Relaxed surfaces of Sn2GeO6 (P321)

Miller indices refer to the conventional cell with roughly a = 8.6 Å, c = 4.6 Å. A slab's termination, or an adsorbate's site, needn't be the most stable one. Unless it was free, the lattice is the bulk crystal's, which may come from another functional.

A (11-21) slab (12 Ge, 72 O and 24 Sn atoms), relaxed in r2SCAN+rVV10 with the first 42 atoms held:
108
Lattice="9.7496 0 0 -1.6188 9.6143 0 0 0 26.6235" pbc="T T F"
Ge 3.273 0.028 11.046
O 7.429 2.553 11.198
O 3.684 5.404 11.187
O -0.012 8.8 11.345
Sn 6.753 0.649 11.449
Sn -0.481 6.767 11.449
Sn 2.963 3.504 11.736
O 8.525 4.826 11.668
O 4.887 8.202 11.802
O 2.498 1.528 11.899
Sn 6.565 4.299 11.965
Sn 3.149 7.188 11.965
Sn 0.605 0.716 12.274
O 6.888 9.521 12.346
O 1.284 6.324 12.363
O 4.89 3.242 12.499
Ge 6.512 7.7 12.592
O -0.111 2.582 12.732
O 2.313 8.967 12.687
O 5.92 5.953 12.927
O 8.245 7.326 13.202
O 6.175 1.027 13.421
O 2.234 4.067 13.551
O 7.052 3.533 13.852
O 3.344 6.494 13.886
O 1.317 0.181 14.086
Ge 1.62 5.758 14.137
Ge 5.444 2.594 14.187
O -0.15 5.12 14.339
O 5.855 7.971 14.327
O 3.777 1.752 14.486
Sn 8.923 3.216 14.59
Sn 1.689 9.333 14.59
O 0.946 7.393 14.808
O 8.676 1.155 14.942
Sn 5.134 6.07 14.876
O 4.669 4.095 15.04
Sn 6.938 0.141 15.106
Sn -1.013 6.865 15.106
Sn 2.776 3.282 15.415
O 0.928 2.473 15.487
O 3.455 8.891 15.504
O 0.138 5.46 7.182
O 5.879 8.655 7.284
O 1.164 7.958 7.484
O 8.858 1.418 7.571
O 5.212 4.587 7.792
O 5.146 0.04 7.91
O 1.677 2.667 7.932
Ge 7.31 0.657 7.954
Ge -0.267 6.994 8.039
O 7.63 6.255 8.116
O 6.37 2.225 8.201
Sn 7.072 4.287 8.442
Sn 2.889 7.753 8.394
O 2.738 5.605 8.54
O -1.209 8.568 8.502
Sn 0.777 1.013 8.597
Sn 1.041 4.434 8.627
Sn 4.421 1.695 8.819
Sn 6.583 7.768 8.982
O 4.682 6.98 9.138
O 8.839 3.722 9.2
O 2.729 0.64 9.336
Ge 4.346 5.126 9.329
O 0.238 6.338 9.639
O 7.499 0.034 9.66
O 3.809 3.356 9.759
O 6.071 4.838 10.122
O 2.38 8.087 10.316
O 0.056 1.493 10.431
O 4.898 0.959 10.679
O 1.193 3.89 10.662
O 7.292 7.288 10.879
Ge -0.528 3.206 10.996
Ge 0.555 0.677 15.717
O 7.055 5.886 15.73
O 6.084 1.906 15.861
O 2.046 5.129 15.877
O 8.085 8.542 16.01
O 2.265 0.264 16.343
O 8.348 3.646 16.491
O 4.292 6.618 16.634
O -0.494 6.174 17.021
O 5.53 9.035 17.044
O 3.524 2.742 17.161
Ge 7.659 5.189 17.434
Ge 3.76 8.344 17.403
O -0.107 0.956 17.484
O 5.961 4.365 17.666
Sn 1.347 5.69 17.684
O 1.915 7.654 17.745
Sn 5.542 2.255 17.883
Sn 7.357 8.592 17.912
O 4.636 0.301 18.054
Sn 8.951 2.731 18.199
O 1.099 3.667 18.261
O 6.837 6.669 18.315
Sn 0.952 9.472 18.292
Sn 4.869 5.854 18.433
O 7.286 1.772 18.692
Ge 2.833 3.077 18.795
O 3.003 5.043 18.774
O 8.405 4.508 18.923
O -0.671 8.463 18.894
O 4.323 7.654 19.007
O 2.144 1.508 19.312
O 4.482 2.988 19.48

A (10-10) slab (6 Ge, 36 O and 12 Sn atoms), relaxed in r2SCAN+rVV10:
54
Lattice="4.6003 0 0 0 8.596 0 0 0 28.5649" pbc="T T F"
O 2.967 1.449 7.147
O 3.48 7.437 7.093
O 3.3 4.416 7.154
Sn 4.353 5.9 7.949
Ge 2.496 0.007 8.064
Sn 2.369 3.018 8.233
O 1.328 7.177 8.672
O 1.233 1.316 8.903
O 0.978 4.395 8.901
O 3.399 8.415 9.663
O 3.538 5.596 9.774
O 3.559 2.869 9.873
Sn 0.023 1.19 10.551
Ge 0.007 4.265 10.55
Sn 2.237 6.911 10.551
O 1.041 2.884 11.237
O 1.022 5.576 11.424
O 1.191 8.408 11.49
O 3.596 4.385 12.136
O 3.318 1.314 12.193
O 3.298 7.188 12.303
Sn 2.31 2.99 12.805
Ge 2.274 8.584 13.046
Sn 4.589 5.848 13.255
O 1.211 1.43 13.663
O 1.287 4.353 13.947
O 1.205 7.318 13.969
O 3.314 0.055 14.618
O 3.395 3.02 14.596
O 3.389 5.728 14.902
Sn 0.012 1.55 15.309
Ge 2.326 4.286 15.519
Sn 2.29 7.288 15.76
O 1.302 2.89 16.262
O 1.004 0.087 16.429
O 1.283 5.612 16.372
O 3.579 1.278 17.14
O 3.41 4.11 17.075
O 3.559 7.182 17.328
Sn 2.363 2.613 18.014
Sn 4.577 5.488 18.013
Ge 4.593 8.563 18.015
O 1.041 7.167 18.692
O 1.062 1.298 18.791
O 1.202 4.117 18.902
O 3.623 0.097 19.664
O 3.367 5.614 19.662
O 3.272 2.879 19.893
Sn 2.231 7.316 20.332
Ge 2.104 4.305 20.501
Sn 0.247 1.602 20.615
O 1.3 0.118 21.411
O 1.633 5.747 21.418
O 1.12 3.139 21.472

A (30-32) slab (21 Ge, 126 O and 42 Sn atoms), relaxed in r2SCAN+rVV10:
189
Lattice="8.596 0 0 0 20.3013 0 0 0 26.8256" pbc="T T F"
O 6.225 17.834 7.205
O 6.735 12.663 7.452
O 7.375 6.223 7.821
O 4.168 19.56 7.795
O 7.409 15.381 7.866
O 6.961 0.252 8.022
O 0.722 19.889 8.073
O 4.606 6.381 8.195
O 1.039 13.177 8.174
Sn 5.741 14.378 8.187
O 7.158 2.612 8.273
O 7.48 9.156 8.326
O 4.167 13.251 8.327
Ge 4.724 17.927 8.335
O 1.251 2.349 8.408
O 4.134 2.482 8.38
Sn 6.061 7.706 8.422
Sn 6.618 10.99 8.4
Sn 7.583 18.623 8.364
Ge 0.298 14.704 8.514
O 4.445 16.137 8.479
Sn 5.094 0.829 8.56
Ge 8.448 1.309 8.56
O 4.877 9.408 8.554
O 1.45 15.99 8.587
Sn 7.071 4.514 8.685
O 1.575 9.06 8.803
O 2.79 4.854 9.529
O 3.126 17.997 9.536
O 8.378 11.112 9.634
Sn 2.668 2.794 9.749
O 5.886 18.377 9.654
O 5.5 4.495 9.895
O 0.046 4.688 9.932
Ge 4.318 5.965 9.938
Ge 0.183 9.335 9.92
Sn 3.226 9.431 9.893
O 2.928 11.477 9.869
O 0.187 18.085 9.861
Sn 1.749 19.458 9.858
O 5.595 11.587 9.955
Sn 1.387 6.247 10.053
Sn 1.2 12.527 10.091
Ge 4.19 12.865 10.114
Sn 2.801 16.01 10.072
O 0.062 0.669 10.248
O 3.033 0.683 10.198
O 3.061 7.316 10.222
O 8.463 14.143 10.223
O 5.605 14.213 10.231
O 8.474 7.497 10.272
O 5.766 7.141 10.35
O 5.687 0.696 10.491
O 2.769 14.01 10.458
O 7.268 9.394 11.229
O 1.445 9.55 11.261
O 7.183 16.53 11.34
O 4.081 2.639 11.388
O 7.244 2.883 11.497
O 1.386 2.962 11.46
O 4.464 9.516 11.552
Sn 7.026 14.508 11.617
O 1.304 16.317 11.561
O 4.242 16.389 11.567
Sn 5.632 17.886 11.589
Ge 4.264 0.817 11.685
Ge 0.047 17.687 11.704
Sn 7.377 0.795 11.777
Ge 8.587 4.196 11.782
O 4.165 5.484 11.824
Sn 5.999 10.929 11.79
Sn 5.535 3.98 11.898
Sn 7.049 7.429 11.895
O 4.434 12.393 11.939
O 1.433 18.974 11.87
O 7.301 19.036 11.941
O 1.266 5.607 11.976
O 4.213 19.278 12.007
O 7.145 5.361 12.075
O 7.276 12.463 12.074
O 1.366 12.326 12.163
O 5.674 1.036 12.937
O 2.967 0.839 13.011
O 2.848 7.899 13.055
O 0.163 0.971 13.246
O 5.544 7.675 13.246
Sn 1.295 9.32 13.247
O 8.43 14.374 13.152
O 2.965 14.599 13.237
O 5.67 14.72 13.151
Sn 2.76 5.909 13.335
O 8.549 7.753 13.276
Sn 1.717 2.359 13.413
Ge 4.261 9.079 13.38
Sn 3.062 12.509 13.413
Ge 8.584 12.509 13.413
Ge 4.261 15.94 13.446
O 8.549 17.266 13.55
Sn 2.76 19.11 13.49
O 0.163 3.746 13.58
O 2.965 10.419 13.589
Sn 1.295 15.698 13.579
O 5.544 17.343 13.58
O 5.67 10.299 13.674
O 8.43 10.645 13.673
O 2.967 3.878 13.815
O 2.848 17.12 13.771
O 5.674 3.682 13.889
O 1.366 12.693 14.662
O 4.213 5.741 14.819
O 7.276 12.556 14.752
O 1.266 19.412 14.85
O 7.145 19.658 14.751
Sn 5.535 0.737 14.927
O 7.301 5.983 14.884
O 4.434 12.626 14.886
Sn 7.049 17.589 14.931
Ge 8.587 0.522 15.044
Sn 7.377 3.922 15.049
O 1.433 6.045 14.955
Sn 5.999 14.09 15.036
O 4.165 19.535 15.002
Ge 4.264 3.901 15.141
Ge 0.047 7.332 15.122
Sn 5.632 7.133 15.237
Sn 7.026 10.511 15.209
O 7.244 1.835 15.328
O 4.242 8.63 15.259
O 1.304 8.702 15.264
O 4.464 15.503 15.273
O 1.386 1.755 15.365
O 4.081 2.078 15.437
O 7.183 8.488 15.485
O 1.445 15.469 15.565
O 7.268 15.625 15.596
O 5.687 4.021 16.334
O 2.769 11.009 16.368
O 5.766 17.878 16.475
O 0.062 4.049 16.578
O 3.033 4.034 16.627
O 5.605 10.806 16.595
O 8.463 10.876 16.603
O 8.474 17.522 16.554
O 3.061 17.702 16.603
Ge 4.19 12.154 16.711
Sn 1.2 12.492 16.734
Sn 2.801 9.008 16.753
Sn 1.387 18.772 16.773
O 0.046 0.029 16.894
O 5.5 0.222 16.931
O 5.595 13.432 16.87
Sn 3.226 15.588 16.933
Ge 0.183 15.683 16.905
Ge 4.318 19.054 16.887
Sn 1.749 5.561 16.967
O 0.187 6.934 16.964
O 2.928 13.542 16.957
Sn 2.668 1.924 17.076
O 5.886 6.642 17.172
O 8.378 13.907 17.192
O 3.126 7.022 17.289
O 2.79 20.165 17.296
O 1.575 15.959 18.023
Sn 7.071 0.203 18.14
O 1.45 9.029 18.239
Ge 8.448 3.409 18.265
Sn 5.094 3.888 18.265
O 4.445 8.882 18.346
Ge 0.298 10.315 18.311
O 4.877 15.611 18.271
O 4.134 2.235 18.445
O 1.251 2.369 18.417
Sn 6.618 14.029 18.425
Sn 6.061 17.313 18.403
Sn 7.583 6.396 18.462
Ge 4.724 7.092 18.49
O 4.167 11.767 18.498
O 7.48 15.862 18.5
O 7.158 2.105 18.553
Sn 5.741 10.641 18.639
O 4.606 18.638 18.63
O 1.039 11.841 18.652
O 6.961 4.465 18.803
O 0.722 5.13 18.753
O 4.168 5.459 19.03
O 7.409 9.638 18.96
O 7.375 18.796 19.005
O 6.735 12.356 19.374
O 6.225 7.184 19.621

A (11-20) slab (9 Ge, 54 O and 18 Sn atoms), relaxed in r2SCAN+rVV10 with the first 27 atoms held:
81
Lattice="4.6003 0 0 0 14.8888 0 0 0 26.125" pbc="T T F"
O 3.575 1.565 11.438
O 1.026 13.324 11.438
O 1.284 3.393 11.496
O 3.316 11.496 11.496
Ge 0 0 11.561
Ge 2.337 4.963 11.561
Ge 2.264 9.926 11.561
O 3.391 6.524 11.743
O 1.21 8.365 11.743
O 3.391 4.024 12.821
O 1.21 10.865 12.821
Sn 2.3 2.237 12.852
Sn 2.3 12.652 12.852
O 1.026 0.676 12.977
O 1.284 5.692 12.953
O 3.316 9.197 12.953
O 3.575 14.212 12.977
Sn 2.3 7.444 13.275
Sn 0 4.737 14.295
Sn 0 10.152 14.295
O 1.21 3.104 14.415
O 3.391 11.785 14.415
O 3.316 1.64 14.531
O 1.284 13.248 14.531
O 3.575 6.556 14.565
O 1.026 8.333 14.565
Sn 0 0 14.687
O 1.104 6.227 6.938
O 3.497 8.662 6.938
O 2.965 4.038 7.019
O 1.635 10.851 7.019
O 1.424 1.09 7.229
O 3.177 13.799 7.229
Ge 0 7.444 7.459
Ge 2.213 2.573 7.563
Ge 2.387 12.315 7.563
Sn 2.15 5.27 8.44
Sn 2.451 9.619 8.44
O 1.022 3.526 8.569
O 3.579 11.362 8.569
O 3.375 1.78 8.709
O 3.611 6.645 8.735
O 0.99 8.244 8.735
O 1.225 13.109 8.709
Sn 2.3 0 8.794
Sn 4.565 2.727 10.076
O 3.302 4.332 10.089
O 1.298 10.557 10.089
Sn 0.035 12.162 10.076
O 1.038 0.879 10.216
O 1.274 5.844 10.223
O 3.326 9.045 10.223
O 3.562 14.01 10.216
Sn 0 7.444 10.443
Ge 2.28 2.484 15.82
O 3.336 4.039 15.83
O 1.045 5.868 15.798
Ge 0 7.444 15.809
O 3.556 9.021 15.798
O 1.264 10.85 15.83
Ge 2.32 12.405 15.82
O 1.208 0.935 16.062
O 3.392 13.954 16.062
O 1.273 3.433 17.088
O 3.327 11.455 17.088
O 3.333 1.652 17.184
O 3.561 6.708 17.217
O 1.039 8.181 17.217
O 1.267 13.237 17.184
Sn 2.306 5.163 17.354
Sn 2.294 9.726 17.354
Sn 2.3 0 17.694
Sn 0.01 2.613 18.353
Sn 4.591 12.275 18.353
O 3.49 4.148 18.782
Sn 0 7.444 18.764
O 1.111 10.741 18.782
O 1.117 1.11 18.973
O 1.317 6.027 19.01
O 3.283 8.861 19.01
O 3.483 13.779 18.973
